Relaxed structures from a DFT study of these cases:
- (dimethylamino)dimethyl(octyl)silane adsorbed on bare Ru(0001)
- the reaction SiMe2(nOct)(NMe2) → C12H28NSi* + H* (by C-H scission; SiMe2(nOct)(NMe2) = (dimethylamino)dimethyl(octyl)silane) on bare Ru(0001)
- the reaction SiMe2(nOct)(NMe2) → SiMe2(nOct)* + NMe2* (SiMe2(nOct)(NMe2) = (dimethylamino)dimethyl(octyl)silane) on bare Ru(0001)

They can include metastable forms and reference structures, such as a clean host or a free molecule. Learned potentials proposed many of the starting structures, and made any amorphous part.

A slab (C12H29NRu100Si), relaxed in r2SCAN+rVV10 with the first 50 atoms held:
143
Lattice="13.485 0 0 -6.7425 11.6784 0 0 0 30" pbc="T T F"
Ru 0 1.557 6
Ru 2.697 1.557 6
Ru 5.394 1.557 6
Ru 8.091 1.557 6
Ru 10.788 1.557 6
Ru -1.349 3.893 6
Ru 1.348 3.893 6
Ru 4.045 3.893 6
Ru 6.742 3.893 6
Ru 9.439 3.893 6
Ru -2.697 6.229 6
Ru 0 6.229 6
Ru 2.697 6.229 6
Ru 5.394 6.229 6
Ru 8.091 6.229 6
Ru -4.046 8.564 6
Ru -1.349 8.564 6
Ru 1.348 8.564 6
Ru 4.045 8.564 6
Ru 6.742 8.564 6
Ru -5.394 10.9 6
Ru -2.697 10.9 6
Ru 0 10.9 6
Ru 2.697 10.9 6
Ru 5.394 10.9 6
Ru 1.348 0.779 8.126
Ru 4.045 0.779 8.126
Ru 6.742 0.779 8.126
Ru 9.439 0.779 8.126
Ru 12.136 0.779 8.126
Ru 0 3.114 8.126
Ru 2.697 3.114 8.126
Ru 5.394 3.114 8.126
Ru 8.091 3.114 8.126
Ru 10.788 3.114 8.126
Ru -1.349 5.45 8.126
Ru 1.348 5.45 8.126
Ru 4.045 5.45 8.126
Ru 6.742 5.45 8.126
Ru 9.439 5.45 8.126
Ru -2.697 7.786 8.126
Ru 0 7.786 8.126
Ru 2.697 7.786 8.126
Ru 5.394 7.786 8.126
Ru 8.091 7.786 8.126
Ru -4.046 10.121 8.126
Ru -1.349 10.121 8.126
Ru 1.348 10.121 8.126
Ru 4.045 10.121 8.126
Ru 6.742 10.121 8.126
Ru 5.392 1.555 10.248
Ru -1.35 3.891 10.248
Ru 8.084 6.223 10.239
Ru -4.044 8.563 10.23
Ru 1.347 8.564 10.247
Ru 6.737 8.564 10.235
Ru -0.001 1.56 10.252
Ru 2.695 1.562 10.261
Ru 8.087 1.558 10.259
Ru 10.789 1.56 10.253
Ru 1.347 3.893 10.253
Ru 4.041 3.891 10.253
Ru 6.737 3.893 10.255
Ru 9.441 3.884 10.251
Ru -2.699 6.233 10.258
Ru 0.002 6.228 10.264
Ru 2.695 6.227 10.256
Ru 5.397 6.228 10.256
Ru -1.354 8.572 10.254
Ru 4.042 8.559 10.26
Ru -5.397 10.897 10.255
Ru -2.694 10.894 10.257
Ru -0.012 10.893 10.25
Ru 2.697 10.897 10.256
Ru 5.393 10.901 10.257
Ru 1.338 0.786 12.299
Ru 4.023 0.803 12.298
Ru 6.767 0.801 12.293
Ru 9.44 0.781 12.302
Ru 12.137 0.777 12.306
Ru -0.008 3.099 12.302
Ru 2.695 3.105 12.31
Ru 5.399 3.116 12.306
Ru 8.08 3.095 12.301
Ru 10.787 3.091 12.299
Ru -1.343 5.444 12.306
Ru 6.732 5.436 12.298
Ru 9.43 5.442 12.303
Ru 1.351 5.454 12.311
Ru 4.051 5.45 12.309
Ru -2.708 7.779 12.287
Ru 0.013 7.777 12.293
Ru 2.703 7.793 12.304
Ru 5.383 7.796 12.301
Ru 8.085 7.79 12.326
Ru -4.07 10.128 12.292
Ru 1.381 10.131 12.291
Ru 4.035 10.121 12.306
Ru 6.733 10.128 12.3
Ru -1.334 10.13 12.425
H 9.572 5.255 14.287
N -1.325 10.131 14.381
H -1.321 5.6 14.456
H 4.319 0.238 14.642
H 1.247 5.534 14.59
H -0.347 8.275 14.615
H 3.811 5.473 14.773
Si 8.115 7.915 14.761
H 2.368 3.378 14.932
H -4.407 10.231 15.039
H -0.215 3.522 15.1
H -2.95 7.456 15.104
C -0.591 9.181 15.188
H 7.326 10.265 15.198
C -1.748 11.251 15.196
H 6.457 6.096 15.296
H 5.678 7.673 15.279
C 9.623 5.516 15.38
C -5.266 9.681 15.442
H 5.858 0.169 15.528
C -1.308 5.319 15.541
C -3.865 7.025 15.537
H 10.758 3.707 15.56
C 1.213 5.058 15.599
C 6.591 7.145 15.576
H 0.354 9.612 15.552
C 2.407 4.13 15.74
H 4.586 4.187 15.704
C 3.733 4.868 15.694
C -0.136 4.383 15.782
H 8.7 5.083 15.777
C -2.661 4.742 15.921
H -1.14 6.274 16.052
H -1.186 8.875 16.061
H -2.283 10.898 16.089
H 1.308 5.903 16.295
H 3.834 5.567 16.528
H -5.164 9.659 16.535
H -3.849 7.285 16.607
H 2.324 3.563 16.675
H 6.67 7.2 16.669
H -0.199 3.97 16.797
H 10.758 4.693 17.015

A slab (C12H29NRu100Si), relaxed in r2SCAN+rVV10 with the first 50 atoms held:
143
Lattice="13.485 0 0 -6.7425 11.6784 0 0 0 30" pbc="T T F"
Ru 0 1.557 6
Ru 2.697 1.557 6
Ru 5.394 1.557 6
Ru 8.091 1.557 6
Ru 10.788 1.557 6
Ru -1.348 3.893 6
Ru 1.348 3.893 6
Ru 4.045 3.893 6
Ru 6.742 3.893 6
Ru 9.44 3.893 6
Ru -2.697 6.228 6
Ru 0 6.228 6
Ru 2.697 6.228 6
Ru 5.394 6.228 6
Ru 8.091 6.228 6
Ru -4.045 8.564 6
Ru -1.348 8.564 6
Ru 1.348 8.564 6
Ru 4.045 8.564 6
Ru 6.742 8.564 6
Ru -5.394 10.9 6
Ru -2.697 10.9 6
Ru 0 10.9 6
Ru 2.697 10.9 6
Ru 5.394 10.9 6
Ru 1.348 0.779 8.126
Ru 4.045 0.779 8.126
Ru 6.742 0.779 8.126
Ru 9.44 0.779 8.126
Ru 12.136 0.779 8.126
Ru 0 3.114 8.126
Ru 2.697 3.114 8.126
Ru 5.394 3.114 8.126
Ru 8.091 3.114 8.126
Ru 10.788 3.114 8.126
Ru -1.348 5.45 8.126
Ru 1.348 5.45 8.126
Ru 4.045 5.45 8.126
Ru 6.742 5.45 8.126
Ru 9.44 5.45 8.126
Ru -2.697 7.786 8.126
Ru 0 7.786 8.126
Ru 2.697 7.786 8.126
Ru 5.394 7.786 8.126
Ru 8.091 7.786 8.126
Ru -4.045 10.121 8.126
Ru -1.348 10.121 8.126
Ru 1.348 10.121 8.126
Ru 4.045 10.121 8.126
Ru 6.742 10.121 8.126
Ru 5.406 1.561 10.249
Ru 6.737 3.885 10.23
Ru 5.389 6.233 10.228
Ru 4.047 8.564 10.249
Ru -5.393 10.902 10.246
Ru -0.01 10.906 10.236
Ru -0.002 1.559 10.251
Ru 2.683 1.565 10.256
Ru 8.09 1.557 10.25
Ru 10.787 1.555 10.252
Ru -1.344 3.893 10.253
Ru 1.347 3.896 10.255
Ru 4.047 3.89 10.251
Ru 9.438 3.9 10.261
Ru -2.7 6.228 10.26
Ru -0.001 6.227 10.253
Ru 2.693 6.228 10.254
Ru 8.088 6.227 10.262
Ru -4.047 8.564 10.263
Ru -1.358 8.564 10.25
Ru 1.347 8.561 10.253
Ru 6.738 8.559 10.254
Ru -2.698 10.886 10.252
Ru 2.7 10.909 10.257
Ru 5.396 10.902 10.259
Ru 1.335 0.765 12.304
Ru 4.004 0.806 12.278
Ru 9.464 0.777 12.294
Ru 12.126 0.761 12.304
Ru 0.004 3.118 12.31
Ru 2.704 3.129 12.305
Ru 5.387 3.142 12.293
Ru 8.076 3.097 12.302
Ru 10.794 3.112 12.306
Ru 4.041 5.443 12.296
Ru -1.343 5.473 12.299
Ru 1.351 5.472 12.303
Ru 6.73 5.452 12.317
Ru 9.462 5.454 12.307
Ru -2.663 7.799 12.302
Ru -0.001 7.756 12.295
Ru 2.705 7.776 12.3
Ru 5.358 7.794 12.295
Ru -4.049 10.137 12.293
Ru 1.385 10.102 12.287
Ru 4.057 10.118 12.304
Ru 6.731 10.147 12.29
Ru 6.716 0.735 12.363
Ru 8.093 7.783 12.377
Ru -1.338 10.159 12.371
N -0.668 11.282 14.058
H 8.414 8.553 14.205
H 4.243 0.682 14.392
H 8.278 3.15 14.362
H 10.949 3.269 14.418
H 1.184 10.198 14.351
H 0.037 3.18 14.578
Si 7.284 6.082 14.583
H 9.609 5.252 14.848
C 5.071 0.194 14.942
H 2.655 3.142 14.886
C 7.9 7.871 14.942
C 0.354 10.678 14.912
H 1.198 1.121 15.212
H 12.016 1.265 15.264
H 7.068 8.468 15.317
C 8.441 3.521 15.406
C 8.664 5.023 15.372
H 4.99 6.604 15.421
C 10.962 3.126 15.528
H -0.08 9.888 15.537
H 0.823 11.438 15.55
H 5.522 0.971 15.573
C -0.028 2.834 15.637
H -2.133 11.104 15.576
H 9.429 1.632 15.707
H 5.362 4.901 15.661
C 5.78 5.909 15.717
H 8.675 7.782 15.711
C 1.171 1.951 15.934
C 12.103 2.183 15.865
C 2.478 2.727 15.89
H 7.501 3.279 15.913
H -2.3 4.127 15.911
C 9.584 2.682 15.985
H 3.336 2.101 16.14
H 0.036 3.76 16.222
H 8.809 5.401 16.396
H 2.46 3.573 16.582
H 6.057 6.118 16.757
H 1.043 1.493 16.922
H 12.024 1.873 16.915
H 9.55 2.725 17.081

A slab (C12H29NRu100Si), relaxed in r2SCAN+rVV10 with the first 50 atoms held:
143
Lattice="13.485 0 0 -6.7425 11.6784 0 0 0 30" pbc="T T F"
Ru 0 1.557 6
Ru 2.697 1.557 6
Ru 5.394 1.557 6
Ru 8.091 1.557 6
Ru 10.788 1.557 6
Ru -1.348 3.893 6
Ru 1.348 3.893 6
Ru 4.045 3.893 6
Ru 6.742 3.893 6
Ru 9.44 3.893 6
Ru -2.697 6.228 6
Ru 0 6.228 6
Ru 2.697 6.228 6
Ru 5.394 6.228 6
Ru 8.091 6.228 6
Ru -4.045 8.564 6
Ru -1.348 8.564 6
Ru 1.348 8.564 6
Ru 4.045 8.564 6
Ru 6.742 8.564 6
Ru -5.394 10.9 6
Ru -2.697 10.9 6
Ru 0 10.9 6
Ru 2.697 10.9 6
Ru 5.394 10.9 6
Ru 1.348 0.779 8.126
Ru 4.045 0.779 8.126
Ru 6.742 0.779 8.126
Ru 9.44 0.779 8.126
Ru 12.136 0.779 8.126
Ru 0 3.114 8.126
Ru 2.697 3.114 8.126
Ru 5.394 3.114 8.126
Ru 8.091 3.114 8.126
Ru 10.788 3.114 8.126
Ru -1.348 5.45 8.126
Ru 1.348 5.45 8.126
Ru 4.045 5.45 8.126
Ru 6.742 5.45 8.126
Ru 9.44 5.45 8.126
Ru -2.697 7.786 8.126
Ru 0 7.786 8.126
Ru 2.697 7.786 8.126
Ru 5.394 7.786 8.126
Ru 8.091 7.786 8.126
Ru -4.045 10.121 8.126
Ru -1.348 10.121 8.126
Ru 1.348 10.121 8.126
Ru 4.045 10.121 8.126
Ru 6.742 10.121 8.126
Ru -1.347 3.891 10.246
Ru -2.699 6.231 10.249
Ru 0 6.231 10.25
Ru 2.695 6.23 10.247
Ru 5.396 6.228 10.249
Ru 1.345 8.563 10.247
Ru -2.701 10.899 10.248
Ru -0.001 10.901 10.248
Ru 2.697 10.9 10.246
Ru -0.007 1.552 10.266
Ru 2.698 1.558 10.256
Ru 5.392 1.556 10.25
Ru 8.091 1.557 10.261
Ru 10.796 1.553 10.257
Ru 1.347 3.894 10.251
Ru 4.045 3.892 10.251
Ru 6.743 3.894 10.251
Ru 9.442 3.893 10.265
Ru 8.089 6.227 10.252
Ru -4.045 8.566 10.252
Ru -1.35 8.562 10.253
Ru 4.044 8.564 10.253
Ru 6.74 8.565 10.258
Ru -5.395 10.9 10.258
Ru 5.394 10.911 10.262
Ru 1.372 0.786 12.32
Ru 4.062 0.777 12.297
Ru 6.736 0.768 12.301
Ru 9.408 0.772 12.291
Ru 2.709 3.131 12.296
Ru 5.385 3.115 12.302
Ru 8.079 3.114 12.31
Ru 10.785 3.136 12.292
Ru 0.018 3.152 12.286
Ru 1.343 5.446 12.304
Ru 6.722 5.446 12.296
Ru -1.34 5.46 12.297
Ru 4.043 5.453 12.302
Ru 9.449 5.458 12.313
Ru -2.688 7.794 12.301
Ru -0.001 7.786 12.303
Ru 2.697 7.79 12.303
Ru 5.372 7.769 12.293
Ru 8.091 7.788 12.308
Ru -4.025 10.111 12.299
Ru -1.352 10.125 12.304
Ru 1.338 10.115 12.298
Ru 4.021 10.089 12.284
Ru 6.742 10.107 12.307
Ru 12.126 0.788 12.413
H 1.949 0.635 14.381
H 6.367 9.733 14.374
H 7.754 7.665 14.486
H 9.807 0.675 14.608
H 10.903 2.764 14.574
H 8.276 3.199 14.615
H 9.324 5.55 14.56
N 11.915 0.905 14.742
H 3.96 10.833 14.843
H -0.837 2.9 14.9
C 10.666 0.211 15.124
C 11.751 2.322 15.129
H 1.362 2.112 15.194
H -4.725 9.769 15.247
C 1.427 1.026 15.281
H 5.85 2.998 15.264
H 7.02 5.236 15.286
C 6.611 10.016 15.426
H 6.749 1.532 15.645
C 7.881 7.839 15.581
Si 13.303 0.188 15.678
C 7.944 3.348 15.667
C 9.112 5.606 15.653
H -3.476 7.56 15.672
C 7.927 9.34 15.822
C 6.648 2.591 15.895
C 7.825 4.842 15.924
H 6.967 7.425 16.02
H 5.782 9.561 15.985
H 2.133 0.801 16.09
H 9.961 5.098 16.125
C 9.104 7.077 16.063
H 10.471 0.296 16.202
H 11.512 2.419 16.197
H 8.752 2.925 16.278
H 6.325 2.671 16.936
H -5.338 9.532 16.881
H 7.502 5.009 16.961
H 9.158 7.148 17.157
C 12.991 0.498 17.502
H -0.396 1.55 17.774
H 12.02 0.143 17.851
H -6.475 11.63 18.067
